Relaxed point defects in MgZnAl2Ga2Te2Se6 (C2)

Each is one defect in a periodic cell, named by the atoms that it adds and removes. Nearby atoms may have rearranged, and its site needn't be the most stable one. Unless it was free, the lattice is the bulk crystal's, which may come from another functional.

One Se vacancy (Al8Ga8Mg4Se23Te8Zn4, charge +2), loosely relaxed in r2SCAN+rVV10:
55
Lattice="8.089 0 8.0454 8.2416 0 -8.118 0.0763 11.0412 -8.0817" pbc="T T T"
Se 8.302 9.584 -14.007
Zn 8.291 5.727 -12.031
Ga 10.376 8.418 -10.254
Se 8.241 9.567 -10.324
Se 8.334 4.168 -10.156
Se 12.41 9.741 -10.167
Se 4.237 9.741 -10.129
Te 6.246 7.15 -8.274
Al 8.272 5.526 -8.168
Mg 8.279 10.841 -8.133
Al 4.122 11.036 -8.067
Te 10.304 7.125 -8.002
Se 12.194 9.734 -6.167
Se 8.167 4.209 -6.119
Ga 10.232 2.878 -5.988
Ga 6.11 8.437 -6.009
Ga 14.25 8.456 -6.009
Se 4.075 9.759 -6.027
Se 4.192 4.024 -5.868
Se 12.35 4.042 -5.904
Se 8.242 9.584 -5.919
Zn 8.26 6.069 -4.62
Se 6.209 1.432 -4.264
Al 8.231 0.042 -4.068
Zn 12.269 0.198 -4.062
Al 4.141 5.611 -4.111
Al 12.334 5.59 -4.093
Se 2.181 7.026 -4.115
Se 10.398 7.051 -4.132
Se 10.132 1.523 -3.991
Se 6.108 7.043 -3.999
Se 14.251 7.054 -4.034
Se 12.27 4.053 -2.285
Ga 5.666 2.428 -2.237
Ga 14.37 2.861 -2.243
Se 4.063 4.142 -2.213
Ga 10.259 8.46 -2.171
Se 8.143 9.579 -2.227
Te 2.059 1.641 -0.152
Te 10.165 1.72 -0.207
Te 6.203 7.161 -0.196
Al 12.21 0.077 -0.096
Mg 12.374 5.229 -0.054
Mg 4.141 5.331 0.048
Mg 8.154 10.883 -0.039
Te 6.111 1.635 0.116
Te 14.262 1.645 0.051
Te 10.384 7.139 0.083
Al 8.265 5.951 0.654
Ga 10.162 2.867 2.119
Se 8.075 4.182 2.152
Zn 12.124 0.089 3.928
Se 6.171 1.467 3.905
Al 8.122 0.059 4.01
Se 10.08 1.482 4.091

One Se vacancy (Al8Ga8Mg4Se23Te8Zn4, charge -2), loosely relaxed in r2SCAN+rVV10:
55
Lattice="8.089 0 8.0454 8.2416 0 -8.118 0.0763 11.0412 -8.0817" pbc="T T T"
Se 8.239 9.556 -13.971
Zn 8.188 5.725 -12.189
Se 8.238 9.647 -10.312
Se 8.316 4.228 -10.218
Ga 10.326 8.42 -10.249
Se 4.235 9.711 -10.24
Se 12.363 9.767 -10.211
Te 6.287 7.159 -8.244
Al 8.275 5.472 -8.125
Mg 8.168 10.924 -8.094
Te 10.318 7.09 -8.016
Ga 10.136 2.911 -6.112
Se 8.191 4.258 -6.119
Se 12.142 9.758 -6.139
Se 4.27 9.88 -6.133
Se 12.297 4.048 -5.963
Ga 14.177 8.428 -6.014
Se 4.108 4.131 -5.935
Ga 6.182 8.343 -5.908
Se 8.291 9.584 -5.924
Se 6.193 1.44 -4.291
Al 8.146 0.1 -4.11
Zn 4.101 0.195 -4.103
Zn 12.269 0.219 -4.129
Se 10.121 1.517 -4.103
Al 12.167 5.536 -4.097
Al 4.068 5.669 -4.069
Se 2.067 7.049 -4.112
Se 6.033 6.973 -3.977
Se 14.098 7.009 -4.043
Se 10.01 6.589 -3.843
Ga 6.557 3.239 -2.593
Zn 8.346 4.981 -2.412
Se 4.154 4.086 -2.313
Se 8.202 9.578 -2.273
Ga 14.403 2.863 -2.199
Se 12.295 4.057 -2.221
Ga 10.303 8.314 -2.144
Al 4.204 0.086 -0.156
Te 2.071 1.561 -0.215
Te 10.172 1.687 -0.224
Te 6.164 1.773 -0.2
Al 12.201 0.049 -0.099
Mg 4.187 5.3 -0.095
Mg 12.225 5.454 -0.067
Al 8.372 5.693 -0.058
Te 6.192 7.196 -0.135
Mg 8.177 10.793 -0.038
Te 14.281 1.594 0.059
Te 10.305 7.416 0.296
Se 8.084 4.309 1.957
Ga 10.096 2.95 2.06
Se 6.183 1.506 3.918
Al 8.143 0.072 3.984
Se 10.069 1.529 4.024

One Se vacancy (Al8Ga8Mg4Se23Te8Zn4, charge +1, atomic moments summing to 0.5 μB), loosely relaxed in r2SCAN+rVV10:
55
Lattice="8.089 0 8.0454 8.2416 0 -8.118 0.0763 11.0412 -8.0817" pbc="T T T"
Se 8.313 9.555 -14.008
Zn 8.277 5.734 -12.06
Se 8.242 9.589 -10.315
Se 8.324 4.18 -10.167
Ga 10.355 8.421 -10.25
Se 12.396 9.743 -10.162
Se 4.228 9.725 -10.131
Te 6.23 7.135 -8.259
Al 8.26 5.52 -8.164
Mg 8.222 10.871 -8.113
Te 10.285 7.127 -7.997
Se 8.153 4.184 -6.127
Se 4.057 9.751 -6.073
Se 12.191 9.753 -6.134
Ga 10.229 2.863 -5.985
Ga 6.093 8.434 -6.003
Ga 14.243 8.465 -6.02
Se 4.166 4.045 -5.858
Se 12.333 4.055 -5.927
Se 8.238 9.562 -5.916
Zn 8.226 6.004 -4.577
Se 6.224 1.438 -4.178
Zn 4.113 0.148 -4.061
Al 8.183 0.053 -4.088
Zn 12.265 0.165 -4.09
Al 12.315 5.578 -4.1
Se 2.166 7.028 -4.108
Se 10.364 7.024 -4.114
Se 14.228 7.048 -4.052
Se 10.134 1.491 -4.005
Al 4.108 5.583 -4.04
Se 6.089 7.024 -4.006
Se 12.264 4.043 -2.286
Ga 14.37 2.846 -2.227
Ga 6.299 2.928 -2.226
Se 4.1 4.051 -2.234
Ga 10.251 8.464 -2.166
Se 8.133 9.586 -2.217
Te 2.053 1.638 -0.151
Te 10.162 1.706 -0.202
Te 6.156 7.136 -0.188
Al 12.202 0.066 -0.078
Mg 12.349 5.222 -0.052
Al 4.094 0.038 -0.027
Mg 4.085 5.285 -0.03
Mg 8.154 10.884 -0.018
Te 14.251 1.644 0.069
Te 6.113 1.651 0.086
Te 10.328 7.104 0.071
Al 8.213 5.847 0.543
Ga 10.158 2.853 2.124
Se 8.063 4.164 2.148
Se 6.161 1.458 3.923
Al 8.118 0.05 4.002
Se 10.077 1.464 4.089

One Se vacancy (Al8Ga8Mg4Se23Te8Zn4, charge -1, atomic moments summing to 0.5 μB), relaxed in r2SCAN+rVV10:
55
Lattice="8.089 0 8.0454 8.2416 0 -8.118 0.0763 11.0412 -8.0817" pbc="T T T"
Se 8.279 9.561 -13.983
Zn 8.198 5.722 -12.189
Se 8.244 9.624 -10.316
Se 8.322 4.234 -10.205
Ga 10.343 8.412 -10.248
Se 4.245 9.723 -10.224
Se 12.375 9.767 -10.215
Te 6.27 7.148 -8.226
Al 8.273 5.483 -8.097
Mg 8.206 10.896 -8.098
Te 10.301 7.119 -7.99
Ga 10.166 2.912 -6.066
Se 8.204 4.251 -6.073
Se 4.219 9.816 -6.145
Se 12.188 9.767 -6.141
Ga 14.222 8.429 -6.023
Se 4.125 4.102 -5.896
Se 12.321 4.051 -5.938
Ga 6.19 8.34 -5.91
Se 8.29 9.578 -5.908
Se 6.232 1.477 -4.235
Al 8.174 0.089 -4.098
Zn 4.115 0.207 -4.102
Zn 12.281 0.2 -4.148
Se 10.145 1.501 -4.08
Al 12.182 5.552 -4.091
Se 2.093 7.038 -4.117
Se 14.126 7.015 -4.057
Al 4.069 5.637 -4.045
Se 6.06 6.938 -3.957
Se 10.033 6.679 -3.889
Zn 8.097 5.215 -2.821
Ga 6.483 3.199 -2.451
Se 4.144 4.064 -2.268
Ga 14.402 2.874 -2.213
Se 12.284 4.055 -2.236
Ga 10.293 8.375 -2.158
Se 8.188 9.602 -2.237
Te 2.089 1.606 -0.195
Te 10.189 1.68 -0.232
Te 6.145 7.183 -0.17
Al 4.191 0.082 -0.136
Al 12.229 0.056 -0.105
Te 6.181 1.763 -0.126
Mg 4.132 5.302 -0.053
Mg 12.273 5.372 -0.052
Al 8.264 5.651 -0.113
Mg 8.189 10.855 -0.021
Te 14.285 1.633 0.062
Te 10.276 7.269 0.196
Se 8.08 4.288 1.92
Ga 10.104 2.934 2.052
Se 6.187 1.503 3.915
Al 8.139 0.072 3.994
Se 10.07 1.525 4.023

One Te vacancy (Al8Ga8Mg4Se24Te7Zn4, charge +2), relaxed in r2SCAN+rVV10:
55
Lattice="8.089 0 8.0454 8.2416 0 -8.118 0.0763 11.0412 -8.0817" pbc="T T T"
Se 8.258 9.549 -13.989
Zn 8.139 5.719 -12.142
Ga 10.404 8.812 -10.688
Se 8.233 9.622 -10.274
Se 8.301 4.156 -10.165
Se 4.257 9.75 -10.154
Se 12.478 9.759 -10.153
Te 6.352 7.169 -8.274
Al 7.794 5.096 -8.051
Mg 8.287 11.001 -8.077
Se 12.155 9.702 -6.154
Se 4.13 9.738 -6.111
Ga 10.209 2.779 -5.96
Ga 6.188 8.443 -5.981
Ga 14.211 8.395 -6.025
Se 8.305 9.602 -5.961
Se 4.174 4.148 -5.887
Se 8.232 4.213 -5.947
Se 12.253 4.025 -5.764
Zn 12.332 0.175 -4.159
Se 6.201 1.48 -4.236
Se 10.309 7.076 -4.192
Zn 4.073 0.141 -4.109
Al 8.137 0.072 -4.113
Se 10.146 1.41 -3.985
Al 12.23 5.641 -4.023
Al 4.176 5.662 -4.048
Zn 8.211 5.789 -3.979
Se 2.119 6.978 -4.017
Se 6.098 7.102 -3.982
Se 14.179 7.068 -4.005
Ga 6.197 2.887 -2.295
Se 4.072 4.071 -2.277
Se 8.166 9.62 -2.256
Ga 14.3 2.83 -2.247
Se 12.236 4.104 -2.205
Ga 10.283 8.446 -2.195
Se 8.235 4.228 -2.08
Te 2.045 1.643 -0.157
Te 10.247 1.747 -0.205
Te 6.009 7.089 -0.165
Al 4.078 0.041 -0.054
Al 12.207 0.077 -0.018
Te 6.077 1.724 0.046
Mg 12.219 5.436 -0.041
Al 8.156 5.587 -0.05
Mg 8.173 10.844 -0.027
Te 14.278 1.631 0.055
Mg 4.704 4.696 0.083
Te 10.155 7.227 0.101
Se 8.106 4.28 2.011
Ga 10.151 2.944 2.11
Se 6.176 1.494 3.874
Al 8.154 0.085 3.979
Se 10.092 1.525 4.065

One Te vacancy (Al8Ga8Mg4Se24Te7Zn4, charge -2), relaxed in r2SCAN+rVV10:
55
Lattice="8.089 0 8.0454 8.2416 0 -8.118 0.0763 11.0412 -8.0817" pbc="T T T"
Se 8.253 9.624 -14.012
Zn 8.348 5.726 -12.145
Se 8.364 9.548 -10.29
Se 8.289 4.199 -10.206
Se 12.529 9.806 -10.171
Se 4.222 9.69 -10.142
Ga 10.545 8.109 -9.717
Mg 11.525 5.745 -8.208
Te 6.544 7.01 -8.227
Mg 8.21 10.888 -8.19
Mg 4.291 5.412 -8.144
Al 4.15 11.03 -8.111
Al 8.777 5.422 -8.023
Se 12.227 9.755 -6.161
Se 12.224 4.244 -6.087
Se 4.152 9.672 -6.11
Se 8.128 4.099 -5.985
Ga 6.208 8.348 -6.045
Ga 14.255 8.397 -6.046
Se 8.295 9.61 -5.969
Ga 10.213 2.89 -5.924
Se 4.16 4.112 -5.923
Al 12.28 5.625 -4.157
Se 10.291 7.023 -4.199
Zn 4.116 0.138 -4.076
Zn 12.335 0.1 -4.099
Se 6.227 1.472 -4.091
Al 4.047 5.65 -4.09
Zn 8.178 5.652 -4.091
Se 2.153 7.082 -4.056
Al 8.213 0.027 -3.999
Se 10.209 1.42 -4.013
Se 6.077 7.016 -4.025
Se 14.235 7.037 -4.05
Ga 14.363 2.918 -2.291
Se 12.228 4.115 -2.312
Se 8.149 9.628 -2.267
Se 4.016 4.21 -2.19
Ga 10.242 8.404 -2.205
Ga 6.079 2.948 -2.148
Se 8.17 4.21 -2.057
Te 10.223 1.647 -0.2
Al 12.292 0.06 -0.124
Te 2.058 1.615 -0.113
Te 5.942 7.052 -0.136
Mg 8.108 10.911 -0.051
Te 14.263 1.734 0.038
Al 8.058 5.529 -0.032
Te 6.059 1.65 0.104
Te 10.148 7.115 0.054
Se 8.093 4.231 2.013
Ga 10.146 2.915 2.056
Se 6.168 1.495 3.851
Al 8.139 0.096 3.951
Se 10.104 1.508 4.046

One Te vacancy (Al8Ga8Mg4Se24Te7Zn4, charge +1, atomic moments summing to 0.5 μB), relaxed in r2SCAN+rVV10:
55
Lattice="8.089 0 8.0454 8.2416 0 -8.118 0.0763 11.0412 -8.0817" pbc="T T T"
Se 8.251 9.585 -14.002
Zn 8.173 5.711 -12.13
Ga 10.468 9.085 -11.098
Se 8.223 9.576 -10.259
Se 8.291 4.141 -10.182
Se 4.25 9.747 -10.128
Se 12.568 9.823 -10.054
Te 6.4 7.05 -8.254
Mg 8.309 10.952 -8.11
Al 7.51 4.738 -7.998
Se 4.145 9.725 -6.097
Se 12.187 9.745 -6.123
Ga 6.186 8.392 -6.005
Ga 14.222 8.404 -6.029
Se 8.294 9.59 -5.963
Ga 10.213 2.784 -5.918
Se 4.161 4.127 -5.901
Se 12.249 4.054 -5.767
Se 8.256 4.197 -5.848
Se 6.212 1.475 -4.234
Se 10.301 7.112 -4.177
Zn 12.335 0.128 -4.082
Zn 4.091 0.153 -4.067
Al 4.138 5.64 -4.056
Al 8.133 0.041 -4.05
Se 10.153 1.403 -3.963
Al 12.228 5.677 -4.035
Zn 8.21 5.81 -3.962
Se 2.106 6.892 -4.001
Se 6.071 7.086 -3.983
Se 14.195 7.07 -4.014
Ga 14.306 2.877 -2.372
Ga 6.207 2.891 -2.304
Se 4.081 4.053 -2.272
Se 12.217 4.122 -2.236
Ga 10.263 8.468 -2.171
Se 8.149 9.655 -2.234
Se 8.245 4.239 -2.063
Te 10.252 1.74 -0.191
Te 6.001 7.086 -0.163
Te 2.078 1.66 -0.127
Mg 12.205 5.442 -0.052
Al 4.097 0.033 -0.025
Al 12.261 0.125 0.014
Te 6.102 1.716 0.032
Te 14.315 1.809 0.004
Al 8.148 5.589 -0.036
Mg 8.157 10.92 -0.017
Mg 4.743 4.666 0.081
Te 10.144 7.234 0.116
Se 8.081 4.269 2.004
Ga 10.132 2.94 2.109
Se 6.159 1.483 3.809
Al 8.137 0.082 3.965
Se 10.081 1.514 4.065

One Mg vacancy (Al8Ga8Mg3Se24Te8Zn4, charge -2), relaxed in r2SCAN+rVV10:
55
Lattice="8.089 0 8.0454 8.2416 0 -8.118 0.0763 11.0412 -8.0817" pbc="T T T"
Se 8.288 9.74 -14.124
Zn 8.257 5.687 -12.148
Ga 10.354 8.416 -10.266
Se 8.254 9.616 -10.32
Se 8.29 4.202 -10.16
Se 12.381 9.737 -10.174
Se 4.219 9.741 -10.125
Te 6.22 7.14 -8.254
Al 8.243 5.509 -8.123
Mg 8.244 10.894 -8.114
Te 10.261 7.14 -7.993
Ga 10.233 2.803 -6.057
Se 8.205 4.21 -6.082
Se 4.111 9.744 -6.075
Se 12.269 9.742 -6.115
Ga 6.137 8.417 -5.982
Ga 14.382 8.491 -6.011
Se 4.176 4.078 -5.895
Se 12.306 4.088 -5.914
Se 8.241 9.608 -5.913
Al 8.217 0.045 -4.14
Zn 4.121 0.154 -4.062
Zn 12.287 0.176 -4.101
Se 6.241 1.49 -4.136
Al 4.121 5.617 -4.063
Al 12.288 5.626 -4.091
Zn 8.224 5.691 -4.093
Se 2.146 7.02 -4.132
Se 10.322 7.031 -4.139
Se 10.164 1.501 -3.993
Se 6.092 7.025 -3.995
Se 14.251 7.033 -4.046
Se 12.277 4.09 -2.267
Ga 6.178 2.865 -2.162
Se 4.077 4.086 -2.226
Ga 10.187 8.502 -2.184
Ga 14.349 2.8 -2.128
Se 8.206 4.221 -2.072
Se 8.197 9.755 -2.107
Te 10.252 1.627 -0.199
Te 6.133 7.159 -0.161
Al 12.349 0.063 -0.051
Te 1.868 1.482 -0.11
Mg 12.232 5.343 -0.065
Al 3.989 0.071 -0.031
Te 14.474 1.462 0.031
Mg 4.094 5.337 -0.003
Al 8.166 5.567 -0.043
Te 6.083 1.632 0.122
Te 10.19 7.163 0.082
Se 8.134 4.228 1.989
Ga 10.157 2.865 2.082
Se 6.166 1.503 3.921
Al 8.115 0.047 4.065
Se 10.089 1.494 4.058

One Mg vacancy (Al8Ga8Mg3Se24Te8Zn4, charge -1, atomic moments summing to 0.6 μB), loosely relaxed in r2SCAN+rVV10:
55
Lattice="8.089 0 8.0454 8.2416 0 -8.118 0.0763 11.0412 -8.0817" pbc="T T T"
Se 8.246 9.788 -14.156
Zn 8.279 5.673 -12.171
Ga 10.361 8.433 -10.259
Se 8.257 9.626 -10.322
Se 8.325 4.226 -10.156
Se 4.238 9.696 -10.152
Se 12.418 9.734 -10.2
Te 6.22 7.169 -8.257
Al 8.244 5.548 -8.126
Mg 8.243 10.91 -8.1
Al 4.035 11.014 -8.129
Al 12.472 11.029 -8.127
Te 10.263 7.173 -7.981
Ga 10.159 2.826 -6.064
Se 8.153 4.235 -6.091
Se 4.069 9.734 -6.052
Se 12.259 9.714 -6.104
Ga 6.121 8.422 -5.979
Ga 14.372 8.465 -6.018
Se 4.205 4.089 -5.894
Se 12.269 4.055 -5.95
Se 8.232 9.609 -5.884
Al 8.192 0.05 -4.134
Zn 4.123 0.152 -4.065
Zn 12.28 0.202 -4.105
Se 6.225 1.499 -4.116
Al 4.116 5.618 -4.051
Al 12.277 5.582 -4.098
Zn 8.199 5.673 -4.071
Se 2.147 7.03 -4.124
Se 10.308 6.999 -4.133
Se 14.25 6.993 -4.077
Se 10.142 1.507 -4.029
Se 6.091 7.034 -3.985
Se 4.048 4.09 -2.204
Se 12.288 4.066 -2.247
Ga 10.212 8.451 -2.179
Ga 14.392 2.837 -2.139
Ga 6.152 2.874 -2.146
Se 8.21 4.183 -2.066
Se 8.316 9.873 -2.014
Te 1.813 1.495 -0.197
Te 10.33 1.601 -0.201
Te 6.166 7.168 -0.176
Mg 12.238 5.366 -0.06
Mg 4.101 5.381 -0.002
Al 8.17 5.537 -0.045
Te 14.512 1.515 0.075
Te 6 1.609 0.125
Te 10.177 7.16 0.098
Se 8.135 4.194 1.978
Ga 10.19 2.876 2.06
Se 6.177 1.505 3.948
Se 10.108 1.501 4.031
Al 8.135 0.065 4.068

One Zn vacancy (Al8Ga8Mg4Se24Te8Zn3, charge -2), relaxed in r2SCAN+rVV10:
55
Lattice="8.089 0 8.0454 8.2416 0 -8.118 0.0763 11.0412 -8.0817" pbc="T T T"
Se 8.307 9.632 -13.982
Zn 8.276 5.679 -12.165
Ga 10.355 8.409 -10.266
Se 8.261 9.642 -10.324
Se 8.324 4.203 -10.18
Se 12.393 9.745 -10.19
Se 4.252 9.73 -10.132
Te 6.232 7.141 -8.256
Al 8.246 5.477 -8.1
Mg 8.217 10.86 -8.086
Te 10.248 7.161 -8.004
Se 8.196 4.306 -6.071
Se 4.074 9.738 -6.079
Se 12.266 9.75 -6.101
Ga 10.156 2.987 -6.043
Ga 14.3 8.401 -6.007
Se 4.127 4.081 -5.877
Se 12.344 4.085 -5.927
Ga 6.071 8.309 -5.913
Se 8.187 9.562 -5.903
Se 10.338 6.952 -4.153
Al 8.2 0.137 -4.074
Zn 12.255 0.172 -4.126
Se 6.234 1.532 -4.088
Se 10.163 1.537 -4.067
Al 12.279 5.656 -4.101
Se 2.116 7.018 -4.121
Zn 4.142 0.166 -4.04
Al 4.122 5.654 -4.045
Se 6.06 6.953 -4
Se 14.285 7.018 -4.028
Se 12.29 4.091 -2.265
Ga 14.373 2.884 -2.19
Se 4.058 4.093 -2.212
Ga 10.335 8.316 -2.244
Se 8.224 9.573 -2.235
Ga 6.239 2.985 -2.114
Se 8.204 4.296 -2.1
Te 2.075 1.627 -0.159
Te 10.213 1.626 -0.205
Te 6.161 7.161 -0.155
Al 12.248 0.019 -0.063
Al 8.167 5.476 -0.074
Al 4.084 0.007 -0.025
Mg 12.253 5.35 -0.046
Mg 4.085 5.367 -0.009
Mg 8.188 10.863 -0.049
Te 6.087 1.629 0.121
Te 14.276 1.628 0.091
Te 10.176 7.137 0.094
Se 8.089 4.211 2.008
Ga 10.126 2.886 2.072
Al 8.125 0.037 4.008
Se 6.169 1.465 3.966
Se 10.081 1.468 4.035

One Ga vacancy (Al8Ga7Mg4Se24Te8Zn4, charge -3), relaxed in r2SCAN+rVV10:
55
Lattice="8.089 0 8.0454 8.2416 0 -8.118 0.0763 11.0412 -8.0817" pbc="T T T"
Se 8.302 9.621 -13.996
Zn 8.241 5.71 -12.156
Se 8.244 9.546 -10.314
Ga 10.363 8.386 -10.226
Se 4.229 9.705 -10.161
Se 12.395 9.719 -10.196
Se 8.291 4.256 -10.149
Te 6.212 7.234 -8.266
Mg 0.248 10.945 -8.079
Mg 8.253 10.86 -8.138
Al 8.175 5.517 -8.028
Te 10.255 7.106 -7.991
Se 8.174 4.187 -6.146
Se 4.094 9.804 -6.086
Se 12.255 9.758 -6.116
Ga 14.312 8.42 -6.029
Ga 6.089 8.459 -5.982
Se 12.368 4.017 -5.868
Se 4.172 4.069 -5.879
Se 8.239 9.622 -5.899
Zn 8.178 5.626 -4.269
Al 12.349 5.547 -4.192
Se 10.344 6.963 -4.152
Zn 12.086 0.255 -4.093
Se 6.248 1.449 -4.106
Se 2.161 7.005 -4.111
Al 8.315 0.104 -4.032
Zn 4.112 0.167 -4.04
Se 10.099 1.552 -4.044
Al 4.136 5.611 -4.047
Se 6.074 7.046 -4.017
Se 14.252 7.079 -4.024
Ga 6.205 2.879 -2.162
Ga 14.366 2.893 -2.189
Se 4.109 4.11 -2.201
Se 12.296 4.132 -2.225
Ga 10.285 8.379 -2.226
Se 8.178 9.589 -2.22
Se 8.215 4.247 -2.113
Te 10.241 1.644 -0.222
Te 6.106 7.127 -0.166
Al 12.267 0.007 -0.091
Al 3.953 0.087 -0.081
Al 8.14 5.527 -0.065
Te 2.09 1.722 -0.013
Mg 12.299 5.377 -0.023
Te 6.099 1.589 0.085
Te 14.298 1.592 0.068
Mg 4.059 5.234 0.133
Te 10.173 7.136 0.079
Se 8.104 4.224 1.991
Ga 10.139 2.88 2.069
Al 8.113 0.091 4.04
Se 6.139 1.46 3.983
Se 10.078 1.516 4.068

One Ga vacancy (Al8Ga7Mg4Se24Te8Zn4, charge -2, atomic moments summing to 0.6 μB), relaxed in r2SCAN+rVV10:
55
Lattice="8.089 0 8.0454 8.2416 0 -8.118 0.0763 11.0412 -8.0817" pbc="T T T"
Se 8.287 9.567 -14.01
Zn 8.235 5.693 -12.136
Ga 10.365 8.399 -10.25
Se 8.284 9.632 -10.346
Se 12.392 9.747 -10.208
Se 8.304 4.219 -10.134
Se 4.175 9.788 -10.131
Te 6.221 7.256 -8.304
Mg 8.235 10.844 -8.112
Mg 0.163 10.912 -8.06
Al 8.181 5.534 -8.05
Te 10.253 7.136 -8.007
Se 8.122 4.226 -6.149
Se 4.117 9.729 -6.055
Se 12.248 9.739 -6.115
Ga 6.124 8.401 -5.982
Ga 14.287 8.379 -6.017
Se 4.174 4.069 -5.883
Se 12.436 4.076 -5.882
Se 8.247 9.598 -5.885
Se 10.15 1.529 -4.431
Zn 8.187 5.638 -4.246
Al 12.345 5.564 -4.167
Al 8.287 0.103 -4.119
Zn 4.128 0.18 -4.076
Zn 12.166 0.215 -4.115
Se 6.257 1.476 -4.129
Se 2.152 6.992 -4.11
Se 10.343 6.982 -4.146
Al 4.122 5.591 -4.033
Se 6.068 7.027 -3.998
Se 14.253 7.083 -3.984
Ga 6.203 2.882 -2.161
Ga 14.356 2.895 -2.196
Se 4.085 4.076 -2.182
Se 12.271 4.106 -2.232
Ga 10.275 8.382 -2.205
Se 8.187 9.629 -2.214
Se 8.224 4.224 -2.115
Te 10.223 1.624 -0.215
Te 6.115 7.149 -0.189
Al 12.258 0.004 -0.079
Al 8.14 5.526 -0.072
Al 3.998 0.05 0.008
Mg 12.315 5.38 -0.037
Te 6.095 1.6 0.099
Te 14.275 1.609 0.071
Mg 4.071 5.284 0.114
Te 10.178 7.127 0.083
Te 2.064 1.69 0.38
Se 8.094 4.228 1.99
Ga 10.136 2.911 2.066
Al 8.112 0.098 4.023
Se 6.144 1.477 3.959
Se 10.085 1.513 4.06

One Al vacancy (Al7Ga8Mg4Se24Te8Zn4, charge -3), loosely relaxed in r2SCAN+rVV10:
55
Lattice="8.089 0 8.0454 8.2416 0 -8.118 0.0763 11.0412 -8.0817" pbc="T T T"
Se 8.286 9.628 -14.025
Zn 8.296 5.613 -12.107
Se 8.285 9.593 -10.378
Se 8.263 4.291 -10.15
Ga 10.403 8.328 -10.187
Se 12.421 9.748 -10.191
Se 4.238 9.747 -10.121
Te 6.388 7.076 -8.2
Mg 4.313 5.42 -8.119
Mg 12.163 5.438 -8.112
Mg 8.241 10.722 -8.116
Te 10.104 7.117 -8.033
Se 8.212 4.305 -6.095
Ga 6.087 8.31 -6.059
Se 4.077 9.743 -6.056
Se 12.253 9.757 -6.117
Ga 14.272 8.4 -6.03
Ga 10.126 3.008 -5.91
Se 4.145 4.082 -5.906
Se 12.337 4.095 -5.927
Se 8.205 9.58 -5.86
Al 8.218 0.1 -4.082
Zn 4.115 0.161 -4.058
Zn 12.284 0.154 -4.104
Se 6.235 1.503 -4.138
Al 4.117 5.611 -4.057
Zn 8.178 5.608 -4.128
Al 12.283 5.625 -4.097
Se 2.17 7.018 -4.146
Se 10.315 7.033 -4.138
Se 14.251 7.034 -4.055
Se 10.182 1.48 -4.009
Se 6.066 7.015 -3.972
Ga 14.434 2.996 -2.287
Se 12.231 4.094 -2.27
Se 4.1 4.093 -2.203
Ga 10.301 8.402 -2.168
Se 8.202 9.637 -2.211
Ga 6.196 2.889 -2.149
Se 8.232 4.213 -2.049
Te 10.196 1.569 -0.174
Te 6.121 7.13 -0.174
Al 12.28 0.021 -0.089
Te 2.067 1.691 -0.094
Al 4.048 0.024 0.009
Te 14.256 1.686 0.019
Al 8.167 5.545 -0.04
Mg 8.164 10.955 -0.034
Te 6.131 1.57 0.096
Te 10.213 7.125 0.093
Se 8.105 4.225 1.974
Ga 10.136 2.888 2.069
Se 6.143 1.481 3.919
Al 8.106 0.095 4.001
Se 10.084 1.504 4.061

One Al vacancy (Al7Ga8Mg4Se24Te8Zn4, charge -2, atomic moments summing to 0.6 μB), loosely relaxed in r2SCAN+rVV10:
55
Lattice="8.089 0 8.0454 8.2416 0 -8.118 0.0763 11.0412 -8.0817" pbc="T T T"
Se 8.292 9.611 -14.029
Zn 8.279 5.602 -12.118
Se 8.224 9.639 -10.367
Se 8.265 4.266 -10.167
Ga 10.3 8.361 -10.194
Se 12.365 9.687 -10.158
Se 4.249 9.733 -10.121
Te 6.541 7.132 -8.261
Mg 4.408 5.402 -8.109
Mg 12.081 5.391 -8.112
Mg 8.234 10.812 -8.111
Te 9.953 7.149 -7.967
Se 8.262 4.307 -6.116
Se 4.115 9.698 -6.082
Se 12.234 9.731 -6.13
Ga 6.17 8.354 -6.047
Ga 14.272 8.396 -6.041
Ga 10.164 2.978 -5.911
Se 4.164 4.106 -5.893
Se 12.352 4.1 -5.919
Se 8.25 9.63 -5.862
Se 6.22 1.516 -4.152
Al 8.199 0.109 -4.108
Zn 12.266 0.095 -4.096
Zn 4.113 0.151 -4.064
Al 4.116 5.638 -4.054
Zn 8.193 5.599 -4.133
Al 12.287 5.634 -4.09
Se 2.143 7.025 -4.112
Se 10.316 7.033 -4.127
Se 14.255 7.038 -4.061
Se 10.186 1.458 -4.011
Se 6.088 7.023 -4.003
Ga 14.422 2.978 -2.284
Se 12.242 4.11 -2.255
Ga 6.179 2.897 -2.153
Se 4.078 4.108 -2.216
Ga 10.3 8.404 -2.157
Se 8.195 9.625 -2.2
Se 8.229 4.2 -2.073
Te 10.218 1.604 -0.184
Te 6.084 7.086 -0.167
Al 12.271 0.02 -0.082
Te 2.075 1.681 -0.097
Al 8.17 5.517 -0.051
Al 4.059 0.021 -0.002
Te 14.254 1.68 0.022
Mg 8.166 10.952 -0.03
Te 6.105 1.613 0.107
Te 10.246 7.09 0.084
Se 8.106 4.215 1.975
Ga 10.149 2.901 2.069
Se 6.116 1.443 3.944
Al 8.118 0.111 4.033
Se 10.101 1.512 4.061
